Relaxed structures: amorphous Si79La15Mg6 oxide

A learned potential made each cell by melting and quenching, and set its density. DFT then relaxed only the atoms.

A cell of the glass (La4Mg2O52Si22), relaxed in r2SCAN:
80
Lattice="10.6077 0 0 0 10.6077 0 0 0 10.6077" pbc="T T T"
Si 6.424 1.939 0.121
O 4.438 8.97 0.057
Si 0.203 6.741 0.314
Si 4.869 7.423 0.361
O 5.633 3.303 0.485
O 8.242 4.302 0.852
Si 4.725 10.288 0.957
O 3.302 4.451 1.076
O 8.233 9.316 1.211
O 7.405 1.466 1.368
O 0.421 10.052 1.53
O 3.396 0.165 1.703
Si 4.631 3.733 1.674
O 0.064 6.731 1.912
O 4.73 7.209 1.94
Si 7.451 10.469 2.037
O 5.87 10.052 2.073
Mg 8.207 3.212 2.445
O 4.337 2.447 2.571
O 5.42 4.769 2.62
O 1.795 2.001 2.717
Si 3.239 1.287 2.869
O 9.977 2.823 3.174
Si 5.07 6.243 3.18
La 9.9 9.12 3.254
O 8.185 0.011 3.43
La 10.445 5.251 3.68
Si 0.577 1.953 3.798
O 8.127 4.704 3.888
O 6.354 6.779 3.973
O 3.733 6.157 4.07
O 3.472 0.649 4.307
O 0.459 0.465 4.42
O 9.025 6.998 4.433
O 1.577 7.797 4.457
Si 7.685 6.1 4.607
O 1.099 3.049 4.985
Si 2.659 6.784 5.112
O 1.774 5.434 5.533
La 2.36 9.838 5.515
Si 1.846 3.908 6.113
O 7.288 5.877 6.207
O 3.414 7.558 6.296
O 6.612 8.908 6.399
O 3.316 3.426 6.564
O 9.292 4.314 6.875
O 6.892 3.381 6.959
O 9.109 10.044 7.114
O 6.848 0.777 7.15
Si 7.751 4.712 7.216
Si 7.48 9.886 7.326
O 1.057 3.844 7.514
O 1.065 10.555 7.541
O 3.563 10.031 7.731
O 9.889 1.869 7.795
Si 6.503 2.134 7.895
Si 10.173 3.447 7.942
La 5.143 8.16 7.894
Si 10.131 0.29 8.03
Si 3.506 2.988 8.138
O 4.958 2.357 8.247
Si 2.412 0.189 8.532
O 2.523 1.798 8.603
O 7.638 5.123 8.788
O 7.208 9.293 8.807
O 3.265 4.284 9.069
O 7.248 2.15 9.356
O 9.859 3.94 9.43
O 10.08 10.479 9.594
O 2.029 10.258 9.982
Si 8.671 4.878 10.065
O 3.737 6.579 10.135
O 6.249 7.174 10.241
Si 2.865 5.221 10.318
O 9.314 6.422 10.253
O 0.528 8.176 10.273
Mg 7.897 8.212 10.266
O 1.31 5.644 10.415
O 5.307 0.782 10.525
Si 0.595 9.781 10.602

A cell of the glass (La4Mg2O52Si22), relaxed in r2SCAN:
80
Lattice="10.6077 0 0 0 10.6077 0 0 0 10.6077" pbc="T T T"
O 1.886 7.532 0.03
La 5.169 10.141 0.236
O 0.161 9.605 0.274
Si 8.212 0.652 0.416
O 8.288 5.352 0.539
O 2.838 5.226 0.568
O 2.241 2.848 1.083
Mg 5.984 3.162 1.066
O 3.104 9.65 1.105
O 6.988 1.446 1.155
Si 2.495 6.628 1.222
Si 10.39 9.869 1.819
O 9.129 0.307 1.852
O 3.939 7.12 1.857
Si 7.879 5.357 2.102
O 6.59 6.45 2.155
O 1.245 6.497 2.269
O 9.986 8.417 2.437
Si 2.608 10.36 2.422
Si 3.075 2.694 2.453
O 4.549 3.377 2.538
O 3.443 1.121 2.57
O 7.308 3.909 2.568
O 1.002 10.592 2.552
O 5.82 8.845 2.734
Si 5.289 7.264 2.753
Mg 7.953 1.63 2.937
O 9.188 5.979 2.91
Si 10.49 6.971 3.034
O 6.372 0.684 3.676
O 2.119 3.05 3.726
O 2.965 9.589 3.806
Si 6.277 9.757 4.065
O 4.977 6.902 4.268
O 0.374 7.15 4.559
O 8.133 2.367 4.739
La 5.809 3.07 4.66
O 7.632 9.158 4.756
Si 1.27 3.174 5.101
O 0.091 2.065 5.241
O 0.706 4.683 5.176
O 5.132 9.561 5.207
Si 3.621 10.104 5.164
O 3.78 1.12 5.502
Si 1.169 6.177 5.595
O 2.775 6.356 5.619
O 4.995 4.821 5.747
Si 4.411 6.304 5.677
Si 9.169 1.923 5.911
O 8.827 0.329 6.292
O 2.713 9.452 6.331
Si 8.18 9.451 6.278
O 2.313 3.069 6.353
O 9.312 8.373 6.708
Si 3.348 1.969 6.871
O 4.946 7.286 6.881
O 0.565 6.518 7.06
O 9.041 2.852 7.186
O 6.918 9.175 7.306
O 4.739 2.52 7.516
Si 9.855 7.195 7.683
O 2.656 0.938 7.896
Si 5.567 8.417 7.856
Si 2.892 9.955 7.852
O 8.701 6.227 8.238
O 4.437 9.591 8.246
O 1.815 9.315 8.801
O 10.301 7.888 9.129
Si 4.733 2.87 9.176
La 9.139 3.735 9.241
O 3.245 3.539 9.299
O 5.884 7.896 9.351
O 5.957 3.717 9.771
O 0.689 4.112 9.9
Si 0.945 8.588 9.909
O 4.708 1.49 10.027
O 9.023 1.59 10.064
La 7.943 7.445 10.147
Si 2.161 3.924 10.452
O 7.648 9.81 10.568

A cell of the glass (La4MgO51Si22), relaxed in r2SCAN:
78
Lattice="10.5422 0 0 0 10.5422 0 0 0 10.5422" pbc="T T T"
O 0.332 8.27 0.128
O 5.719 1.324 0.183
O 6.844 3.726 0.181
Si 9.405 7.63 0.159
Si 1.608 9.224 0.492
O 2.988 8.414 0.641
O 9.779 1.233 0.733
O 8.311 8.561 0.9
O 9.434 6.229 1.018
Si 6 2.654 1.066
O 5.654 8.172 1.062
O 1.785 4.716 1.317
O 4.57 3.157 1.537
Si 4.15 7.93 1.68
La 0.368 2.983 1.806
O 3.936 6.316 1.832
Si 7.048 8.256 1.869
O 1.279 9.977 1.894
O 2.313 2.023 2.424
Si 2.73 5.399 2.387
O 6.826 2.387 2.476
O 8.54 4.338 2.517
Si 8.737 5.956 2.454
O 7.338 6.771 2.582
Si 3.62 2.821 2.803
O 4.045 8.618 3.104
O 7.07 9.306 3.073
O 3.387 4.301 3.433
O 1.794 6.379 3.394
Si 7.562 3.465 3.506
Si 1.059 10.249 3.453
O 0.043 0.971 3.72
O 9.671 6.427 3.699
O 4.411 1.793 3.905
O 0.415 4.119 3.948
Si 0.516 5.663 4.185
O 0.62 8.89 4.215
Mg 2.605 8.09 4.263
O 2.458 10.472 4.291
O 8.428 2.367 4.374
O 6.689 4.391 4.43
La 6.546 0.276 4.466
Si 3.377 1.06 4.96
Si 9.615 1.419 4.969
O 8.799 0.117 5.469
La 6.105 6.457 5.453
O 3.671 7.143 5.528
O 2.513 2.24 5.575
O 0.694 6.205 5.736
O 4.376 0.299 5.991
O 10.459 2.126 6.135
La 9.845 8.627 6.141
O 6.173 9.101 6.151
Si 1.396 2.48 6.709
O 8.294 6.79 6.699
O 1.52 4.017 7.132
Si 3.72 7.078 7.144
Si 4.987 9.703 7.074
Si 1.118 5.565 7.201
O 1.018 9.491 7.265
O 5.07 6.243 7.402
O 3.907 8.649 7.632
O 2.332 6.461 7.766
O 1.768 1.48 7.917
O 10.311 5.671 8.072
Si 8.753 6.157 8.106
O 5.449 0.058 8.336
Si 1.081 0.076 8.407
O 6.539 2.476 8.479
O 7.768 4.947 8.536
O 10.077 0.433 8.701
Si 6.331 1.025 9.243
Si 7.535 3.53 9.249
O 8.827 7.352 9.212
O 8.965 2.779 9.378
O 7.775 0.404 9.556
Si 9.188 1.185 9.817
O 1.809 10.244 9.803

A cell of the glass (La4Mg2O52Si22), relaxed in r2SCAN:
80
Lattice="10.6077 0 0 0 10.6077 0 0 0 10.6077" pbc="T T T"
La 6.833 3.252 0.02
O 3.865 1.05 0.11
O 2.322 6.769 0.29
O 9.996 4.81 0.423
O 5.415 5.798 0.434
Si 0.639 10.055 0.547
O 8.012 6.458 0.722
La 3.386 4.994 1.273
Si 6.488 6.558 1.333
O 1.724 0.354 1.351
Si 3.33 0.459 1.543
O 4.918 3.21 1.457
O 6.157 8.111 1.669
O 10.448 9.264 1.768
La 10.593 6.609 1.916
O 7.825 3.288 2.05
O 4.108 9.695 1.95
Si 5.425 9.101 2.721
O 3.608 1.454 2.798
O 6.456 5.763 2.773
Si 4.669 2.658 2.942
O 1.518 5.141 3.03
O 6.408 10.29 3.197
Si 10.32 9.464 3.444
Si 7.51 2.82 3.518
O 8.903 6.372 3.603
O 4.04 3.934 3.746
O 5.973 2.315 3.785
O 0.318 0.25 3.917
O 0.378 8.085 3.922
O 8.756 9.474 3.903
O 8.261 1.452 3.969
O 1.082 2.702 4.034
Si 7.508 5.707 4.004
O 5.036 8.288 4.074
Si 7.625 10.59 4.236
Si 1.197 4.281 4.405
O 7.697 4.14 4.543
Si 0.542 1.475 4.971
O 4.224 6.11 5.126
Mg 10.13 6.822 5.138
O 10.521 4.871 5.151
O 6.809 6.573 5.215
Si 3.922 4.551 5.265
Si 5.33 7.266 5.299
O 2.37 4.356 5.583
O 7.128 10.44 5.782
O 1.696 0.857 5.935
O 9.992 2.01 5.923
O 4.944 3.926 6.387
O 4.127 1.503 6.51
O 5.129 7.925 6.754
Si 2.815 0.691 7.022
La 9.246 3.841 6.953
O 9.876 6.866 6.979
O 3.265 9.762 7.153
Si 6.993 0.297 7.335
O 6.584 1.943 7.33
Si 5.068 2.559 7.253
Si 4.535 8.996 7.811
O 5.766 10.07 8.048
O 8.408 0.189 8.104
Si 0.144 6.501 8.242
O 0.322 4.878 8.318
O 1.595 7.241 8.373
O 2.428 1.323 8.484
O 4.593 2.771 8.83
O 9.723 2.399 8.954
O 3.889 8.292 9.148
O 8.024 4.835 9.16
Si 9.015 1.014 9.418
Si 3.269 2.117 9.632
O 9.86 6.92 9.599
Si 2.382 7.832 9.663
Mg 0.43 3.605 9.799
O 10.177 0.189 10.235
Si 8.918 5.699 10.159
O 1.523 9.096 10.219
O 7.731 1.276 10.334
O 2.365 3.274 10.306

A cell of the glass (La4Mg2O52Si22), relaxed in r2SCAN:
80
Lattice="10.6077 0 0 0 10.6077 0 0 0 10.6077" pbc="T T T"
O 5.237 9.599 0.001
O 9.519 2.599 0.066
O 4.52 3.495 0.143
Si 3.586 9.922 0.06
Si 7.181 5.921 0.334
Si 3.154 4.17 0.565
O 6.088 7.105 0.659
Si 5.859 8.609 1.264
O 3.302 10.46 1.578
O 7.723 5.269 1.774
O 7.185 9.345 1.752
La 8.651 1.123 1.896
O 0.604 5.205 1.85
O 3.117 4.122 2.177
O 4.675 8.518 2.407
O 1.971 8.744 2.833
O 9.957 9.863 2.771
O 10.258 7.408 2.917
Si 3.422 9.464 2.887
Si 0.168 5.867 3.224
Mg 8.268 8.609 3.204
Si 0.427 8.798 3.321
Si 7.879 5.413 3.414
O 10.046 2.242 3.457
Si 3.355 3.419 3.612
O 7.251 1.655 3.698
O 4.79 2.667 3.654
O 9.45 5.114 3.813
O 2.117 2.42 3.956
O 7.585 6.893 3.952
O 6.913 4.285 4.071
Si 6.285 2.801 4.273
O 1.404 6.027 4.261
O 3.667 10.105 4.371
Si 0.613 2.154 4.511
O 3.454 4.527 4.781
O 0.511 8.72 4.943
O 7.972 9.475 4.968
O 0.461 0.674 5.177
Si 2.604 5.783 5.316
O 3.636 6.984 5.634
La 8.425 0.778 5.853
O 6.296 2.525 5.906
O 0.363 3.069 5.893
Si 0.619 9.902 6.049
Si 3.651 10.219 6.029
La 8.155 7.636 6.316
O 4.239 1.05 6.543
O 2.145 9.975 6.61
O 1.937 5.439 6.742
O 4.569 9.099 6.735
O 6.071 6.981 6.944
Si 4.566 7.471 6.914
O 10.071 6.586 6.997
O 9.945 9.832 6.987
Si 5.582 1.754 7.174
Si 0.454 2.919 7.495
O 6.661 0.647 7.67
Si 0.693 5.883 7.653
O 9.809 1.992 8.054
O 1.836 2.271 8.063
O 0.218 4.374 8.227
O 3.802 7.05 8.318
O 5.384 2.835 8.381
O 1.263 6.653 9.008
Mg 6.809 0.29 9.62
Si 9.766 1.377 9.619
Si 2.03 1.722 9.6
Si 2.789 6.987 9.566
O 3.244 0.619 9.733
O 8.72 0.23 9.949
O 0.693 0.882 9.944
Si 5.869 3.207 9.936
O 6.644 4.651 10.053
O 8.503 6.434 10.217
O 2.868 8.48 10.299
O 2.053 3.107 10.518
O 6.628 1.959 10.575
La 10.097 4.873 10.604
O 3.026 5.704 10.581

A cell of the glass (La4Mg2O52Si22), relaxed in r2SCAN:
80
Lattice="10.6077 0 0 0 10.6077 0 0 0 10.6077" pbc="T T T"
O 0.066 9.635 0.233
Si 5.645 0.209 0.364
O 7.054 0.928 0.635
O 2.292 1.355 0.606
O 3.498 6.659 0.647
Si 1.251 8.672 0.699
O 0.907 7.074 0.901
O 8.477 2.962 1.147
Si 9.311 4.363 1.19
O 1.971 4.617 1.2
O 8.406 5.68 1.316
Si 2.168 6.151 1.443
Si 7.269 6.815 1.369
O 5.051 10.293 1.742
O 7.897 8.193 2.017
O 6.063 6.309 2.269
O 1.621 9.117 2.258
La 2.139 2.764 2.409
O 10.227 4.287 2.604
O 2.355 6.713 3.027
O 3.825 4.225 3.251
Si 1.797 8.179 3.575
Si 7.702 8.499 3.586
O 8.418 9.947 3.921
La 5.164 0.094 4.021
La 4.732 6.349 4.003
O 6.176 8.538 4.09
Si 10.016 4.135 4.21
O 3.717 1.938 4.321
O 8.552 3.542 4.446
O 8.506 7.318 4.371
O 0.496 7.957 4.521
O 3.032 8.811 4.461
O 0.577 3.014 4.608
Si 4.284 3.44 4.62
O 5.947 3.417 4.552
O 10.268 5.517 5.05
O 7.29 1.321 5.109
Si 9.869 7.091 5.184
Si 8.498 0.229 5.277
Si 7.301 2.983 5.316
O 9.87 0.999 5.507
O 3.909 4.465 5.792
Si 0.405 2.069 6.004
Si 3.492 8.713 6.117
O 4.006 7.213 6.245
O 1.682 1.087 6.312
O 4.574 9.898 6.301
O 8.159 9.86 6.513
O 9.518 7.586 6.718
O 7.521 3.512 6.798
O 2.174 9.158 6.982
O 0.095 3.056 7.183
Mg 4.186 5.548 7.444
O 5.615 1.975 7.48
Si 8.479 8.612 7.493
Si 1.832 0.038 7.55
O 7.042 7.998 7.946
Mg 4.979 0.314 7.984
Si 6.4 3.26 8.036
O 5.62 4.616 8.28
O 0.476 0.076 8.396
O 3.027 0.455 8.586
O 2.626 6.195 8.731
La 1.047 4.334 8.873
O 9.079 9.181 8.876
O 4.672 7.637 9.035
O 2.784 2.983 9.182
O 7.335 2.824 9.344
Si 6.182 8.131 9.329
Si 10.007 10.333 9.54
Si 3.262 7.266 9.749
O 5.931 9.738 9.684
Si 3.121 1.594 9.863
O 9.274 1.089 9.953
O 2.397 8.637 10.129
O 4.71 1.281 10.169
Si 8.03 2.002 10.52
O 10.185 4.39 10.487
O 6.866 7.275 10.473
